Relaxed structures from a DFT study of interstitial O next to interstitial O in SiO2 (P3221)

They can include metastable forms, forms that only their symmetry keeps from distorting, and reference structures, such as a clean host or a free molecule. Many lattices were held, and may come from another functional. Learned potentials proposed many of the starting structures, and made any amorphous part.

A supercell with the defect (98 O and 48 Si atoms, net moment 2 μB), relaxed in HSE06:
146
Lattice="-12.2981 4.2602 0 -2.4596 -12.7805 0 7.3788 4.2602 10.8321" pbc="T T T"
Si -13.439 -6.28 0.023
Si -10.929 -1.964 0.046
Si -8.672 2.086 0.191
O -2.128 -6.1 0.529
O -4.526 -10.273 0.58
O -11.985 -5.971 0.643
O -7.047 -6.018 0.648
O -4.666 -1.878 0.61
O -9.442 -1.764 0.647
O -12.035 2.544 0.647
O -7.215 2.302 0.824
O -7.083 -2.86 0.97
O -9.524 -6.759 1.106
O -4.582 -6.748 1.147
O -2.187 -2.467 1.145
O -4.59 2.099 1.067
O -2.114 -11.028 1.216
O -11.965 -2.41 1.21
O -9.712 1.591 1.329
Si -3.593 -10.772 1.8
Si -10.958 -6.473 1.783
Si -6.031 -6.501 1.801
Si -1.177 -6.519 1.762
Si -8.369 -2.285 1.75
Si -3.642 -2.262 1.793
Si -5.986 2.107 1.836
Si -11.158 2.044 1.902
O -1.651 -7.912 2.423
O -1.696 0.645 2.447
O -6.528 -7.872 2.476
O -11.496 -7.83 2.451
O -4.081 -3.638 2.497
O -9.035 -3.468 2.603
O -6.043 0.687 2.574
O 0.375 -3.409 2.657
O -7.828 -1.107 2.706
O -1.301 -5.377 2.895
O -10.84 -5.342 2.923
O -3.602 -1.088 2.9
O -10.329 -1.023 2.931
O -6.042 3.284 2.936
O -3.547 -9.642 2.952
O -5.966 -5.385 2.958
O 1.34 -1.028 2.958
Si -2.593 -8.513 3.592
Si -7.516 -8.43 3.621
Si -5.031 -4.268 3.634
Si -7.101 0.029 3.576
Si -2.667 0.031 3.582
Si -9.959 4.307 3.603
Si -0.505 -4.256 3.72
Si -10.005 -4.186 3.663
O -9.898 -0.241 3.739
O -8.034 1.224 4.145
O -3.514 -7.366 4.243
O -8.414 -7.253 4.247
O -3.578 1.194 4.219
O -11.062 -3.165 4.327
O -5.977 -3.135 4.267
O 1.415 1.155 4.307
O -1.492 -3.197 4.416
O -8.988 3.619 4.689
O -1.677 -9.133 4.767
O -4.143 -4.903 4.819
O -9.067 -4.789 4.827
O -1.794 -0.621 4.775
O -4.184 3.674 4.798
O 0.309 -5.006 4.914
O -6.386 -0.624 4.856
Si -8.437 2.249 5.324
Si -3.635 -6.296 5.441
Si -8.52 -6.171 5.438
Si -3.657 2.281 5.408
Si 1.288 2.28 5.447
Si 1.066 -6.319 5.494
Si -6.078 -2.076 5.473
Si -1.297 -1.985 5.467
O 0.248 -1.795 5.894
O 2.533 -5.975 6.089
O -7.078 -5.944 6.112
O -2.202 2.507 6.055
O 2.729 2.536 6.11
O -2.222 -6.049 6.165
O -7.133 2.576 6.204
O 2.707 -2.641 6.273
O -4.691 -1.98 6.267
O -7.265 -2.524 6.454
O -4.665 -6.837 6.556
O -4.66 1.751 6.555
O 0.25 1.78 6.579
O -7.073 6.084 6.572
O 0.182 -6.926 6.693
O -2.152 -2.368 6.775
Si 1.302 -2.318 7.003
Si -6.085 -6.528 7.241
Si -8.68 -2.257 7.16
Si -1.216 1.98 7.217
Si 3.769 2.007 7.221
Si -1.247 -6.564 7.34
Si -6.081 1.99 7.273
Si -3.623 -2.308 7.418
O 0.721 -3.659 7.674
O 3.129 -7.906 7.811
O -1.753 0.589 7.83
O 3.336 0.563 7.777
O -6.599 0.584 7.865
O -4.177 4.878 7.869
O -1.822 -7.898 8.014
O -3.971 -3.715 8.121
O 1.475 -1.213 8.169
O 3.796 -5.429 8.334
O -5.945 -5.431 8.411
O -1.181 3.059 8.415
O 3.792 3.076 8.432
O -1.075 -5.415 8.458
O -3.639 -1.127 8.517
O -5.942 3.05 8.479
Si -0.088 -4.235 8.941
Si 2.364 -0.08 8.886
Si 2.263 -8.529 9.019
Si -7.551 -0.057 8.999
Si -2.627 0.004 9.059
Si -5.043 4.244 9.073
Si -0.267 4.169 9.134
Si -5.03 -4.348 9.166
O 1.424 1.077 9.488
O 3.793 -3.187 9.631
O 1.357 -7.387 9.7
O -5.978 -3.181 9.738
O -0.991 -3.11 9.651
O -3.516 1.161 9.735
O -6.003 5.371 9.703
O -1.224 5.241 9.852
O 1.007 -4.792 9.987
O 3.24 -0.687 10.096
O 5.71 3.642 10.138
O -6.632 -0.686 10.163
O -1.625 -0.616 10.163
O 0.7 3.492 10.231
O -4.058 3.681 10.225
O -4.233 -5.035 10.385
Si 1.396 -6.155 10.743
Si 1.298 2.085 10.738
Si -1.109 -1.996 10.809
Si 3.769 -2.049 10.77
Si 6.201 2.271 10.818
